Relaxed structures from a DFT study of B on Si's site next to N on O's site in SiO2 (P3221)

They can include metastable forms, forms that only their symmetry keeps from distorting, and reference structures, such as a clean host or a free molecule. Many lattices were held, and may come from another functional. Learned potentials proposed many of the starting structures, and made any amorphous part.

A supercell with the defect (1 B, 1 N, 95 O and 47 Si atoms, charge +1, net moment 1 μB), relaxed in HSE06:
144
Lattice="-12.2981 4.2602 0 -2.4596 -12.7805 0 7.3788 4.2602 10.8321" pbc="T T T"
Si -8.551 -6.288 0.024
Si -6.122 -2.074 0.043
Si -10.98 -2.002 0.001
Si -1.142 -2.029 0.006
Si -8.535 2.281 0.073
O -4.569 -10.275 0.606
O -2.174 -6.077 0.55
O -12.011 -5.968 0.643
O -4.649 -1.816 0.641
O -11.987 2.52 0.638
O -7.057 2.558 0.641
O -7.096 -6.044 0.67
O -9.53 -1.779 0.663
O -2.128 -11.068 1.124
O -2.161 -2.559 1.143
O -4.623 -6.779 1.156
O -9.568 -6.739 1.189
O -7.113 -2.58 1.219
O -12.004 -2.483 1.152
O -4.594 1.821 1.157
O -9.512 1.791 1.253
Si -1.184 -6.511 1.738
Si -3.579 -10.808 1.761
Si -11.031 -6.498 1.815
Si -6.071 -6.538 1.815
Si -3.613 -2.277 1.789
Si -11 2.033 1.815
Si -6.053 2.048 1.799
Si -8.564 -2.26 1.858
O -11.565 -7.885 2.433
O -1.676 -7.873 2.442
O 0.76 -3.622 2.406
O -1.687 0.603 2.371
O -6.597 0.656 2.383
O -6.588 -7.913 2.467
O -4.137 -3.638 2.465
O -9.18 -3.553 2.595
O -3.487 -9.713 2.943
O -1.168 -5.342 2.851
O -3.543 -1.138 2.929
O -10.97 -5.408 3.008
O -5.963 -5.436 2.993
O -8.453 -1.104 2.972
O 1.328 -1.129 2.993
O -6.002 3.131 2.992
Si -0.237 -4.212 3.51
Si -2.623 0.03 3.547
Si -2.568 -8.569 3.583
Si -7.526 -8.509 3.636
Si -5.04 -4.282 3.624
Si -7.483 0.031 3.57
Si -10.008 4.264 3.612
Si -10.079 -4.276 3.716
O -1.145 -3.077 4.186
O -3.548 1.182 4.183
O -3.548 -7.48 4.28
O -8.456 -7.36 4.277
O -5.99 -3.205 4.337
O -8.415 1.131 4.278
O 1.365 1.134 4.284
O 1.177 -7.493 4.432
O -6.467 -0.615 4.642
O -4.016 -4.911 4.729
O 0.689 -4.886 4.667
O -1.678 -0.553 4.715
O -1.614 -9.135 4.752
O -9.102 -4.89 4.845
O -9.056 3.635 4.75
O -4.134 3.659 4.8
Si -3.55 -6.301 5.349
Si 0.898 -6.268 5.417
Si -6.278 -2.023 5.394
Si -1.257 -1.963 5.352
Si -3.63 2.249 5.393
Si -8.566 2.257 5.419
Si 1.331 2.262 5.427
Si -8.507 -6.263 5.458
O -1.832 -6.03 5.58
O -7.008 -6.051 6.046
O -7.669 -2.361 6.146
O 0.156 -1.772 6.09
O -7.149 2.524 6.128
O -2.181 2.472 6.062
O 2.794 2.498 6.063
N -0.775 -6.434 6.27
O -2.399 -2.452 6.373
O -5.027 -1.881 6.384
O 2.648 -2.528 6.498
O -4.663 1.711 6.508
O -4.448 -6.666 6.627
O 1.989 -6.184 6.573
O 0.312 1.82 6.594
O -7.037 6.015 6.637
Si -5.979 -6.498 7.214
Si -8.84 -2.254 7.231
Si 1.219 -2.269 7.192
Si -6.079 2.005 7.216
Si -1.156 2.026 7.222
Si 3.782 1.989 7.24
Si -3.729 -2.262 7.253
B -1.144 -6.619 7.752
O 0.671 -3.653 7.827
O -6.608 0.64 7.882
O 3.216 0.626 7.878
O -1.634 0.651 7.902
O -4.005 4.899 7.872
O -1.67 -7.804 8.02
O -8.995 -3.68 7.955
O -3.982 -3.686 7.965
O 3.775 -5.369 8.305
O -5.913 3.145 8.342
O -1.095 3.193 8.342
O -5.953 -5.362 8.351
O 1.346 -1.16 8.354
O -3.526 -1.113 8.357
O 3.817 3.129 8.385
O -1.017 -5.555 8.534
Si -7.578 -0.002 8.995
Si -2.586 0.001 9.029
Si 2.268 -0.017 9.018
Si -4.986 4.278 9.004
Si 2.307 -8.549 9.073
Si -5.023 -4.255 9.056
Si -0.136 -4.278 9.067
Si -0.196 4.257 9.127
O -5.957 -3.073 9.615
O 3.755 -3.138 9.625
O -5.934 5.415 9.643
O 1.369 -7.374 9.667
O -1.112 -3.19 9.724
O -3.525 1.132 9.683
O 1.316 1.098 9.686
O -1.121 5.4 9.76
O 0.873 -4.85 10.173
O -1.663 -0.659 10.175
O -6.67 -0.635 10.17
O 3.199 -0.641 10.177
O -4.083 3.647 10.181
O 5.661 3.612 10.248
O -4.177 -4.879 10.269
O 0.72 3.576 10.251
Si 1.343 -6.245 10.829
Si -6.07 -1.987 10.802
Si 3.723 -2.03 10.793
